Relaxed structures from a DFT study of these cases:
- the reaction [C6H6N]* + MoO2Cl2 → Cl* + [C6H6N]MoO2Cl at a full inhibitor layer of aniline (bound by aniline + OH* → C6H6N* + H2O; 2.7 per nm²), less one molecule per cell, on amorphous TiO2 with 4.1 OH per nm²
- MoO2Cl2 adsorbed on a full inhibitor layer of aniline (bound by aniline + OH* → C6H6N* + H2O; 2.7 per nm²), less one molecule per cell, on amorphous TiO2 with 4.1 OH per nm²
- the reaction O-H* + MoO2Cl2 → O-MoO2Cl* + HCl at a full inhibitor layer of aniline (bound by aniline + OH* → C6H6N* + H2O; 2.7 per nm²), less one molecule per cell, on amorphous TiO2 with 4.1 OH per nm²
- the reaction O-H* + MoO2Cl2 → O-MoO2Cl* + HCl at a full inhibitor layer of aniline (bound by aniline + OH* → C6H6N* + H2O; 2.7 per nm²) on amorphous TiO2 with 4.1 OH per nm²
- MoO2Cl2 adsorbed on a full inhibitor layer of aniline (bound by aniline + OH* → C6H6N* + H2O; 2.7 per nm²) on amorphous TiO2 with 4.1 OH per nm²
- the reaction [C6H6N]* + MoO2Cl2 → Cl* + [C6H6N]MoO2Cl at a full inhibitor layer of aniline (bound by aniline + OH* → C6H6N* + H2O; 2.7 per nm²) on amorphous TiO2 with 4.1 OH per nm²

They can include metastable forms and reference structures, such as a clean host or a free molecule. Learned potentials proposed many of the starting structures, and made any amorphous part.

A slab (C24Cl2H26MoN4O73Ti36), relaxed in r2SCAN+rVV10 with the first 47 atoms held:
166
Lattice="13 0 0 -6.5 11.2583 0 0 0 30" pbc="T T F"
O 7.145 3.862 6
O -3.152 5.491 6.403
O 4.19 3.112 6.476
O 3.922 0.177 6.751
Ti 8.773 4.061 6.781
O -2.293 8.465 6.923
O 9.6 2.466 7.042
Ti 5.65 3.967 7.07
Ti -2.344 6.75 7.475
Ti 3.905 1.723 7.724
O 5.365 5.664 7.66
Ti -2.189 10.043 7.885
O -0.652 6.258 7.987
Ti 9.406 1.253 8.396
O 8.118 4.448 8.43
O 4.618 8.38 8.356
O 4.009 11.092 8.418
O 5.609 2.754 8.466
O 7.615 0.843 8.588
O 2.293 1.978 8.579
O -0.467 9.516 8.633
O -3.709 9.711 8.83
Ti 5.281 6.845 9.042
O 4.681 0.531 9.054
O -3.212 6.684 9.059
O 7.301 7.459 9.077
O 1.489 4.777 9.332
O 6.505 10.214 9.357
Ti 4.756 9.804 9.48
Ti 6.247 1.338 9.596
Ti 8.244 5.801 9.605
Ti 0.101 5.889 9.558
Ti -5.105 9.102 9.731
O 9.809 2.031 9.945
O 3.756 6.204 9.909
Ti 1.299 1.832 10.098
Ti 0.307 9.35 10.187
O 2.165 9.78 10.227
O -0.526 1.768 10.281
O 6.402 5.481 10.282
O 0.693 7.411 10.531
Ti 2.87 4.807 10.566
O -1.097 5.112 10.661
O 4.293 3.589 10.766
O 5.373 8.192 10.752
O -0.17 11.157 10.923
O 1.778 0.325 10.963
O 6.788 2.577 11.088
Ti 10.99 1.425 11.201
O 8.912 5.049 11.161
O 1.804 3.091 11.334
O -1.376 8.976 11.29
O 4.393 10.731 11.275
Ti 5.806 4.255 11.44
O -4.395 8.717 11.416
Ti -2.443 4.953 11.844
Ti 2.672 10.115 11.96
O 1.944 5.507 12.112
O 8.8 0.714 12.177
O 10.708 3.055 12.16
O 4.646 5.577 12.318
Ti 1.503 7.302 12.301
O 3.119 8.126 12.326
Ti -2.854 8.579 12.322
Ti 5.059 7.504 12.359
O 0.942 9.348 12.443
O -2.412 6.767 12.534
Ti -0.756 10.401 12.645
Ti 2.154 0.109 12.739
Ti 7.479 1.828 12.677
O -2.715 10.589 12.719
O 6.78 6.955 12.979
O 11.946 1.2 13.12
Ti 1.879 3.44 13.203
O 6.278 3.931 13.357
O 5.479 8.987 13.408
O 6.267 0.743 13.463
O 2.213 1.698 13.559
O -5.567 10.359 13.613
O -2.19 4.751 13.803
Ti -1.461 2.995 13.895
O 0.541 6.949 13.9
Ti 5.425 10.797 13.919
O 0.269 3.657 13.971
O -3.8 8.161 14.041
Ti 7.274 8.333 14.011
O -1.151 9.202 14.006
O 3.47 10.411 14.038
O 8.361 2.655 14.1
Ti 4.756 5.02 14.139
H 0.324 6.016 14.059
O 3.229 4.087 14.275
Ti -2.908 6.448 14.416
O 4.323 6.767 14.524
H 7.143 0.364 14.879
Ti 7.448 4.222 15.035
O 8.564 5.592 14.997
O 10.751 2.388 15.396
Ti -0.396 8.3 15.386
O 7.905 0.343 15.496
H 0.788 1.786 15.481
O -1.636 6.888 15.55
O 6.623 7.93 15.629
O 1.36 8.904 15.595
O 5.896 4.975 15.676
Ti 2.726 10.026 15.674
Ti 9.019 1.902 15.807
N 5.785 10.866 15.763
H 5.415 9.979 16.121
Ti 4.943 7.328 16.186
H 1.528 4.601 16.292
H -3.479 8.504 16.367
O 3.997 8.822 16.429
C 0.843 1.333 16.46
O 8.072 3.216 16.5
H 3.672 4.882 16.582
C 0.103 0.177 16.725
N -0.985 9.223 16.984
N 9.694 0.341 17.099
C 1.359 5.319 17.088
N 3.748 5.721 17.149
H 2.28 2.724 17.206
H -0.743 4.932 17.198
H 10.699 0.34 17.26
C 1.679 1.854 17.43
C -3.28 8.56 17.428
H -0.216 9.708 17.442
C 0.082 5.509 17.598
C 2.443 6.025 17.617
H 7.264 1.267 17.898
C -2.033 9.026 17.868
O 5.709 7.011 18.016
H 7.803 7.803 17.97
C 6.712 10.829 17.987
Cl 4.848 3.134 18.071
H 6.184 9.899 18.176
C 9.022 0.077 18.331
C -4.253 8.186 18.339
C 7.765 0.627 18.614
Mo 5.334 5.367 18.612
C -0.134 6.426 18.618
C 2.217 6.984 18.607
C 1.774 1.262 18.685
C 1.032 0.12 18.959
H -1.129 6.574 19.019
H 3.044 7.557 19.008
Cl 7.467 4.775 19.134
C 0.937 7.174 19.101
H 4.109 10.097 19.079
C -1.852 9.227 19.247
C 3.14 10.532 19.296
H 2.435 1.683 19.433
H -0.906 9.62 19.599
C -4.035 8.312 19.707
C 7.167 0.401 19.846
H 0.777 7.91 19.88
H -5.381 10.889 19.92
H 6.206 0.86 20.051
O 4.566 5.571 20.075
C -2.84 8.87 20.152
H 8.204 8.001 20.413
C 2.53 10.306 20.521
C 1.292 10.872 20.805
H -2.663 9.007 21.213
H 3.03 9.688 21.258
H 0.822 10.705 21.767

A slab (C24H26N4O71Ti36), relaxed in r2SCAN+rVV10 with the first 47 atoms held:
161
Lattice="13 0 0 -6.5 11.2583 0 0 0 30" pbc="T T F"
O 7.145 3.862 6
O -3.152 5.491 6.403
O 4.19 3.112 6.476
O 3.922 0.177 6.751
Ti 8.773 4.061 6.781
O -2.293 8.465 6.923
O 9.6 2.466 7.042
Ti 5.65 3.967 7.07
Ti -2.344 6.75 7.475
Ti 3.905 1.723 7.724
O 5.365 5.664 7.66
Ti -2.189 10.043 7.885
O -0.652 6.258 7.987
Ti 9.406 1.253 8.396
O 8.118 4.448 8.43
O 4.618 8.38 8.356
O 4.009 11.092 8.418
O 5.609 2.754 8.466
O 7.615 0.843 8.588
O 2.293 1.978 8.579
O -0.467 9.516 8.633
O -3.709 9.711 8.83
Ti 5.281 6.845 9.042
O 4.681 0.531 9.054
O -3.212 6.684 9.059
O 7.301 7.459 9.077
O 1.489 4.777 9.332
O 6.505 10.214 9.357
Ti 4.756 9.804 9.48
Ti 6.247 1.338 9.596
Ti 8.244 5.801 9.605
Ti 0.101 5.889 9.558
Ti -5.105 9.102 9.731
O 9.809 2.031 9.945
O 3.756 6.204 9.909
Ti 1.299 1.832 10.098
Ti 0.307 9.35 10.187
O 2.165 9.78 10.227
O -0.526 1.768 10.281
O 6.402 5.481 10.282
O 0.693 7.411 10.531
Ti 2.87 4.807 10.566
O -1.097 5.112 10.661
O 4.293 3.589 10.766
O 5.373 8.192 10.752
O -0.17 11.157 10.923
O 1.778 0.325 10.963
O 6.796 2.577 11.064
Ti 10.989 1.424 11.2
O 8.91 5.048 11.16
O 1.8 3.095 11.324
O -1.365 8.974 11.314
O 4.397 10.726 11.281
Ti 5.811 4.251 11.431
O -4.39 8.717 11.414
Ti -2.447 4.951 11.842
Ti 2.667 10.136 11.958
O 1.954 5.512 12.111
O 8.792 0.729 12.164
O 10.71 3.053 12.153
O 4.68 5.594 12.329
Ti 1.518 7.309 12.299
O 3.132 8.138 12.337
Ti -2.858 8.573 12.324
Ti 5.07 7.511 12.372
O -2.412 6.763 12.542
O 0.95 9.35 12.45
Ti 2.149 0.085 12.732
Ti 7.466 1.85 12.669
Ti -0.749 10.393 12.661
O -2.714 10.572 12.737
O 6.802 6.985 12.99
O 11.944 1.196 13.119
Ti 1.859 3.426 13.189
O 6.307 3.9 13.309
O 6.265 0.758 13.453
O 2.176 1.676 13.536
O 5.451 8.953 13.524
O -5.587 10.334 13.595
O -2.223 4.739 13.799
Ti -1.468 2.992 13.891
O 0.558 6.96 13.9
Ti 5.425 10.806 13.946
O 0.253 3.67 13.962
H 0.338 6.025 14.046
O 3.465 10.468 14.047
O 8.375 2.648 14.106
Ti 4.747 4.974 14.146
O -3.78 8.174 14.053
Ti 7.294 8.336 14.05
O -1.11 9.233 14.061
O 3.229 4.032 14.234
Ti -2.907 6.436 14.424
O 4.287 6.712 14.558
H 7.129 0.407 14.873
Ti 7.463 4.205 15.014
O 8.538 5.62 14.988
O 10.76 2.405 15.404
Ti -0.383 8.27 15.415
O 7.873 0.379 15.513
H 0.812 1.929 15.482
O -1.605 6.835 15.545
O 5.866 4.796 15.632
O 1.355 8.901 15.645
O 6.715 7.928 15.713
Ti 2.689 10.073 15.671
Ti 9.024 1.926 15.815
N 5.854 10.977 15.774
Ti 4.954 7.492 16.083
H 5.411 10.145 16.18
C 0.994 1.4 16.404
H -3.522 8.356 16.432
O 4.032 9.008 16.404
O 8.095 3.241 16.518
H 2.652 4.886 16.47
C 0.281 0.229 16.672
H 0.236 4.939 16.984
N 9.709 0.383 17.091
H 2.505 2.756 17.063
N -1.024 9.084 17.06
H 10.721 0.397 17.193
C 2.276 5.557 17.235
C 1.944 1.861 17.299
H 4.94 5.467 17.491
C 0.915 5.601 17.512
C -3.306 8.347 17.492
N 4.549 6.401 17.593
H -0.254 9.536 17.551
H 7.119 0.743 17.786
C 3.171 6.396 17.91
C -2.056 8.801 17.94
C -5.975 10.807 17.877
H 7.791 7.541 18.009
H 6.5 9.878 18.079
C 9.111 0.137 18.356
C -4.267 7.916 18.392
C 2.184 1.182 18.49
C 0.425 6.488 18.465
C 7.747 0.365 18.581
H -0.636 6.527 18.682
C 1.466 0.026 18.775
C 2.67 7.287 18.863
C 1.312 7.327 19.137
H 2.928 1.548 19.186
H 4.46 10.757 19.245
C -1.86 8.911 19.329
H 3.361 7.942 19.379
C 3.401 10.926 19.412
H -0.911 9.285 19.694
H -4.838 10.729 19.683
C 7.203 0.138 19.839
C -4.039 7.974 19.763
H 0.945 8.018 19.888
H 6.151 0.344 20
C -2.836 8.503 20.223
H 8.208 7.628 20.46
C 2.843 10.693 20.659
C 1.49 10.924 20.882
H -2.646 8.578 21.289
H 3.474 10.334 21.464
H 1.057 10.75 21.86

A slab (C24H26N4O71Ti36), relaxed in r2SCAN+rVV10 with the first 47 atoms held:
161
Lattice="13 0 0 -6.5 11.2583 0 0 0 30" pbc="T T F"
O 7.145 3.862 6
O -3.152 5.491 6.403
O 4.19 3.112 6.476
O 3.922 0.177 6.751
Ti 8.773 4.061 6.781
O -2.293 8.465 6.923
O 9.6 2.466 7.042
Ti 5.65 3.967 7.07
Ti -2.344 6.75 7.475
Ti 3.905 1.723 7.724
O 5.365 5.664 7.66
Ti -2.189 10.043 7.885
O -0.652 6.258 7.987
Ti 9.406 1.253 8.396
O 8.118 4.448 8.43
O 4.618 8.38 8.356
O 4.009 11.092 8.418
O 5.609 2.754 8.466
O 7.615 0.843 8.588
O 2.293 1.978 8.579
O -0.467 9.516 8.633
O -3.709 9.711 8.83
Ti 5.281 6.845 9.042
O 4.681 0.531 9.054
O -3.212 6.684 9.059
O 7.301 7.459 9.077
O 1.489 4.777 9.332
O 6.505 10.214 9.357
Ti 4.756 9.804 9.48
Ti 6.247 1.338 9.596
Ti 8.244 5.801 9.605
Ti 0.101 5.889 9.558
Ti -5.105 9.102 9.731
O 9.809 2.031 9.945
O 3.756 6.204 9.909
Ti 1.299 1.832 10.098
Ti 0.307 9.35 10.187
O 2.165 9.78 10.227
O -0.526 1.768 10.281
O 6.402 5.481 10.282
O 0.693 7.411 10.531
Ti 2.87 4.807 10.566
O -1.097 5.112 10.661
O 4.293 3.589 10.766
O 5.373 8.192 10.752
O -0.17 11.157 10.923
O 1.778 0.325 10.963
O 6.797 2.588 11.064
Ti 10.988 1.422 11.197
O 8.909 5.05 11.162
O 1.806 3.089 11.329
O -1.35 8.967 11.349
O 4.399 10.728 11.275
Ti 5.804 4.258 11.439
O -4.413 8.692 11.412
Ti -2.447 4.947 11.841
Ti 2.67 10.141 11.959
O 1.951 5.511 12.107
O 8.797 0.729 12.168
O 10.699 3.048 12.156
O 4.67 5.599 12.33
Ti 1.532 7.313 12.286
O 3.141 8.138 12.327
Ti -2.879 8.56 12.302
Ti 5.082 7.513 12.373
O -2.405 6.762 12.536
O 0.958 9.347 12.455
Ti 2.166 0.1 12.734
Ti 7.471 1.86 12.664
Ti -0.746 10.395 12.681
O -2.711 10.541 12.75
O 6.809 6.971 12.992
O 11.953 1.198 13.116
Ti 1.854 3.43 13.195
O 6.285 3.91 13.329
O 6.254 0.785 13.435
O 5.486 8.963 13.504
O 2.177 1.679 13.561
O -5.557 10.339 13.589
O -2.22 4.742 13.796
Ti -1.484 2.993 13.893
O 0.237 3.675 13.939
O 0.562 6.951 13.89
Ti 5.455 10.814 13.937
H 0.299 6.022 14.001
O -3.749 8.185 14.046
Ti 7.316 8.334 14.034
O 3.503 10.454 14.017
O 8.366 2.668 14.102
O 3.21 4.05 14.244
Ti 4.728 4.992 14.152
O -1.019 9.369 14.193
Ti -2.893 6.444 14.424
O 4.276 6.734 14.55
H 7.151 0.37 14.818
Ti 7.449 4.23 15.023
O 8.558 5.614 15.001
O 7.908 0.339 15.444
O 10.729 2.394 15.397
Ti -0.281 8.248 15.396
H 0.689 2.038 15.498
O -1.574 6.859 15.505
O 5.868 4.904 15.637
O 1.48 8.837 15.604
Ti 2.761 10.056 15.649
O 6.753 7.948 15.697
Ti 8.991 1.916 15.802
N 5.867 10.994 15.768
Ti 5.004 7.445 16.088
H 5.514 10.111 16.154
O 4.111 8.966 16.38
C 0.795 1.578 16.467
O 8.045 3.227 16.509
H -3.275 8.716 16.482
C 0.158 0.36 16.721
N 9.704 0.347 17.075
H 10.711 0.429 17.204
H 2.069 3.118 17.215
N -0.711 8.835 17.193
C 1.582 2.175 17.437
C -3.094 8.51 17.53
H 7.063 0.094 17.605
H 5.056 5.502 17.592
N 4.677 6.441 17.689
H 0.127 9.042 17.731
H 7.86 8.085 17.944
C -1.786 8.593 18.032
C -6.173 11.017 17.98
H 6.349 10.063 18.182
C 9.079 0.297 18.351
C -4.148 8.18 18.368
C 7.69 0.165 18.484
C 1.75 1.572 18.681
C 3.745 6.528 18.717
H 3.665 8.678 18.737
C 1.123 0.359 18.943
H 3.616 4.399 18.99
C 3.271 7.768 19.17
C 3.246 5.364 19.322
H 10.938 0.503 19.411
H 2.374 2.036 19.435
C -1.587 8.404 19.411
C 9.862 0.399 19.508
C 7.109 0.152 19.746
C -3.938 7.973 19.727
H 6.032 0.052 19.826
H -0.579 8.464 19.808
H -5.237 11.123 19.897
C 2.308 7.832 20.165
C -2.652 8.103 20.244
C 2.282 5.438 20.315
H 8.234 7.711 20.375
H 1.964 8.805 20.498
C 1.8 6.671 20.741
C 9.269 0.384 20.761
H 1.9 4.525 20.756
C 7.889 0.262 20.89
H -2.473 7.948 21.302
H 1.044 6.726 21.514
H 9.893 0.469 21.642
H 7.429 0.256 21.87

A slab (C24H26N4O71Ti36), relaxed in r2SCAN+rVV10 with the first 47 atoms held:
161
Lattice="13 0 0 -6.5 11.2583 0 0 0 30" pbc="T T F"
O 7.145 3.862 6
O -3.152 5.491 6.403
O 4.19 3.112 6.476
O 3.922 0.177 6.751
Ti 8.773 4.061 6.781
O -2.293 8.465 6.923
O 9.6 2.466 7.042
Ti 5.65 3.967 7.07
Ti -2.344 6.75 7.475
Ti 3.905 1.723 7.724
O 5.365 5.664 7.66
Ti -2.189 10.043 7.885
O -0.652 6.258 7.987
Ti 9.406 1.253 8.396
O 8.118 4.448 8.43
O 4.618 8.38 8.356
O 4.009 11.092 8.418
O 5.609 2.754 8.466
O 7.615 0.843 8.588
O 2.293 1.978 8.579
O -0.467 9.516 8.633
O -3.709 9.711 8.83
Ti 5.281 6.845 9.042
O 4.681 0.531 9.054
O -3.212 6.684 9.059
O 7.301 7.459 9.077
O 1.489 4.777 9.332
O 6.505 10.214 9.357
Ti 4.756 9.804 9.48
Ti 6.247 1.338 9.596
Ti 8.244 5.801 9.605
Ti 0.101 5.889 9.558
Ti -5.105 9.102 9.731
O 9.809 2.031 9.945
O 3.756 6.204 9.909
Ti 1.299 1.832 10.098
Ti 0.307 9.35 10.187
O 2.165 9.78 10.227
O -0.526 1.768 10.281
O 6.402 5.481 10.282
O 0.693 7.411 10.531
Ti 2.87 4.807 10.566
O -1.097 5.112 10.661
O 4.293 3.589 10.766
O 5.373 8.192 10.752
O -0.17 11.157 10.923
O 1.778 0.325 10.963
O 6.789 2.573 11.068
Ti 10.989 1.428 11.202
O 8.913 5.053 11.162
O 1.805 3.087 11.332
O -1.383 8.982 11.284
O 4.389 10.733 11.278
Ti 5.81 4.249 11.434
O -4.374 8.724 11.411
Ti -2.446 4.956 11.849
Ti 2.661 10.15 11.97
O 1.949 5.517 12.101
O 8.766 0.739 12.162
O 10.692 3.053 12.161
O 4.681 5.592 12.333
Ti 1.506 7.301 12.306
O 3.118 8.139 12.341
Ti -2.843 8.574 12.332
Ti 5.056 7.513 12.369
O 0.925 9.368 12.436
O -2.411 6.766 12.551
Ti -0.747 10.437 12.602
Ti 2.138 0.079 12.732
Ti 7.453 1.866 12.696
O -2.704 10.597 12.738
O 6.796 6.979 12.993
O 11.938 1.194 13.12
Ti 1.832 3.406 13.197
O 6.293 3.877 13.318
O 6.237 0.758 13.443
O 5.445 8.941 13.531
O 2.12 1.654 13.575
O -5.584 10.305 13.57
O -2.23 4.741 13.808
Ti -1.499 2.987 13.904
O 0.221 3.675 13.943
O 0.511 6.926 13.878
Ti 5.413 10.8 13.934
H 0.25 5.997 13.992
O -1.159 9.171 13.987
O 3.458 10.475 13.991
O 8.346 2.634 14.143
Ti 4.732 4.955 14.143
O -3.79 8.17 14.066
Ti 7.294 8.319 14.054
O 3.213 4.01 14.221
Ti -2.91 6.443 14.446
O 4.226 6.679 14.561
H 7.06 0.392 14.992
Ti 7.456 4.202 15.049
O 8.55 5.605 15.014
H -2.299 10.93 15.206
O 10.716 2.371 15.403
Ti -0.44 8.333 15.353
O 1.385 8.866 15.443
O 7.862 0.343 15.546
H 0.671 1.976 15.514
H 3.79 2.077 15.49
O 5.876 4.886 15.618
O -1.625 6.851 15.585
Ti 2.692 10.031 15.619
O 6.706 7.908 15.728
N 5.824 10.948 15.762
Ti 8.991 1.888 15.864
C 4.524 0.172 16.109
Ti 4.978 7.396 16.074
H 5.459 10.066 16.138
C 4.294 1.529 16.277
O 4.019 8.898 16.303
H 2.247 6.662 16.38
C 0.625 1.598 16.524
O 8.086 3.241 16.55
C -0.02 0.382 16.767
N -0.997 9.354 16.895
N 9.707 0.312 17.092
C -1.327 10.687 17.104
H 10.713 0.422 17.215
H 0.006 6.152 17.282
C 4.676 2.177 17.448
H 1.717 3.238 17.355
C 2.143 6.318 17.405
C 1.223 2.294 17.559
H 4.499 3.24 17.567
N 4.545 6.407 17.679
H -0.669 8.927 17.761
C 0.883 6.043 17.915
C 6.471 11.126 18.076
H 5.297 5.982 18.212
C 3.293 6.123 18.192
H 2.614 9.165 18.156
C 5.508 0.079 18.302
H 5.982 10.176 18.271
C 9.116 0.056 18.377
C 5.261 1.433 18.466
C 2.358 10.005 18.793
C 1.205 1.786 18.855
H 9.016 2.129 18.934
C 0.582 0.568 19.105
H -0.504 10.776 19.092
C 8.822 1.108 19.247
C 0.726 5.567 19.215
H 5.548 1.913 19.395
C 3.125 5.62 19.494
H -0.261 5.337 19.598
H 1.687 2.333 19.656
C 1.859 5.352 19.993
C 1.818 9.754 20.05
H 0.572 0.157 20.108
H 4.002 5.449 20.11
H 1.636 8.728 20.351
C 8.288 0.854 20.503
C 1.536 10.807 20.911
H 1.757 4.965 21.001
H 8.07 1.682 21.166
H 1.12 10.614 21.892

A slab (C24Cl2H26MoN4O73Ti36), relaxed in r2SCAN+rVV10 with the first 47 atoms held:
166
Lattice="13 0 0 -6.5 11.2583 0 0 0 30" pbc="T T F"
O 7.145 3.862 6
O -3.152 5.491 6.403
O 4.19 3.112 6.476
O 3.922 0.177 6.751
Ti 8.773 4.061 6.781
O -2.293 8.465 6.923
O 9.6 2.466 7.042
Ti 5.65 3.967 7.07
Ti -2.344 6.75 7.475
Ti 3.905 1.723 7.724
O 5.365 5.664 7.66
Ti -2.189 10.043 7.885
O -0.652 6.258 7.987
Ti 9.406 1.253 8.396
O 8.118 4.448 8.43
O 4.618 8.38 8.356
O 4.009 11.092 8.418
O 5.609 2.754 8.466
O 7.615 0.843 8.588
O 2.293 1.978 8.579
O -0.467 9.516 8.633
O -3.709 9.711 8.83
Ti 5.281 6.845 9.042
O 4.681 0.531 9.054
O -3.212 6.684 9.059
O 7.301 7.459 9.077
O 1.489 4.777 9.332
O 6.505 10.214 9.357
Ti 4.756 9.804 9.48
Ti 6.247 1.338 9.596
Ti 8.244 5.801 9.605
Ti 0.101 5.889 9.558
Ti -5.105 9.102 9.731
O 9.809 2.031 9.945
O 3.756 6.204 9.909
Ti 1.299 1.832 10.098
Ti 0.307 9.35 10.187
O 2.165 9.78 10.227
O -0.526 1.768 10.281
O 6.402 5.481 10.282
O 0.693 7.411 10.531
Ti 2.87 4.807 10.566
O -1.097 5.112 10.661
O 4.293 3.589 10.766
O 5.373 8.192 10.752
O -0.17 11.157 10.923
O 1.778 0.325 10.963
O 6.788 2.57 11.085
Ti 10.988 1.423 11.197
O 8.903 5.039 11.157
O 1.796 3.076 11.339
O -1.373 8.982 11.294
O 4.399 10.735 11.271
Ti 5.803 4.256 11.439
O -4.384 8.747 11.416
Ti -2.448 4.952 11.83
Ti 2.678 10.108 11.951
O 10.704 3.062 12.15
O 1.987 5.468 12.113
O 8.807 0.73 12.172
O 4.689 5.617 12.338
Ti 1.504 7.267 12.322
Ti -2.847 8.602 12.311
Ti 5.046 7.545 12.378
O 3.132 8.176 12.375
O 0.948 9.396 12.422
O -2.466 6.778 12.518
Ti -0.716 10.417 12.648
Ti 2.175 0.103 12.729
Ti 7.487 1.83 12.679
O -2.675 10.581 12.789
O 6.785 7.015 12.988
O 11.973 1.215 13.113
Ti 1.85 3.435 13.208
O 6.271 3.902 13.333
O 6.295 0.731 13.488
O 5.463 9.012 13.516
O 2.153 1.67 13.572
O -5.538 10.334 13.587
O -2.197 4.781 13.788
O 0.55 6.993 13.79
Ti -1.455 3.024 13.875
O 0.268 3.662 14.045
O -1.061 9.131 14.025
Ti 5.493 10.855 13.968
O 8.351 2.647 14.13
O -3.781 8.196 14.058
Ti 7.284 8.344 14.051
O 3.517 10.568 14.094
O 3.222 4.02 14.245
Ti 4.714 4.999 14.155
Ti -2.983 6.452 14.364
O 4.248 6.732 14.568
O 8.473 5.631 14.828
Ti 7.408 4.21 14.997
H 7.121 0.432 15.07
Ti -0.124 8.095 15.131
O 10.768 2.463 15.374
H 0.653 5.038 15.507
O 1.379 9.034 15.531
O 5.843 4.855 15.645
O -1.73 6.897 15.612
O 7.903 0.441 15.657
H 3.172 0.749 15.732
O 6.661 7.959 15.707
Ti 2.769 10.173 15.69
Ti 9.041 1.997 15.85
H -2.731 9.622 15.807
N 5.992 10.99 15.788
H 5.814 10.015 16.049
Ti 4.922 7.47 16.116
H 0.072 2.331 16.2
C 3.963 0.413 16.392
O 4.02 8.986 16.408
C -2.204 10.327 16.441
O 8.104 3.33 16.524
Cl 1.12 5.746 16.496
C 0.305 0.273 16.788
H 10.925 0.461 16.872
C 0.512 1.651 16.914
N 9.918 0.483 17.035
C 4.619 1.331 17.204
H 4.349 2.38 17.163
N -0.727 8.531 17.21
O -3.862 7.29 17.281
C -1.165 9.888 17.271
H 5.136 5.55 17.631
Mo -2.227 7.04 17.636
H 7.257 9.592 17.62
N 4.588 6.406 17.679
C -5.623 10.665 17.737
H 0.063 8.409 17.843
O -1.948 5.398 17.904
C 1.245 2.149 17.982
C 5.591 0.884 18.089
H 1.38 3.22 18.076
C -0.541 10.803 18.12
C 9.68 0.345 18.435
H 2.91 8.345 18.394
H 8.231 1.929 18.531
C 3.57 6.315 18.619
H 4.638 10.047 18.687
H 6.079 1.583 18.755
H 0.244 10.469 18.792
C -4.886 11.174 18.794
C 1.792 1.288 18.927
C 2.726 7.403 18.89
C 8.755 1.161 19.087
H 3.982 4.26 19.113
C 3.902 10.668 19.183
C 3.335 5.112 19.304
H -4.438 10.49 19.505
H 2.369 1.682 19.755
C 1.678 7.279 19.791
Cl -2.087 7.867 19.787
H 1.053 8.14 20.005
C 2.278 4.996 20.194
C 8.529 1.018 20.449
C 1.432 6.073 20.439
C 3.675 10.533 20.545
H 2.108 4.053 20.7
H 7.81 1.663 20.94
H 0.6 5.978 21.125
H 4.237 9.796 21.105
C 9.228 0.068 21.183
H 2.55 11.216 22.245
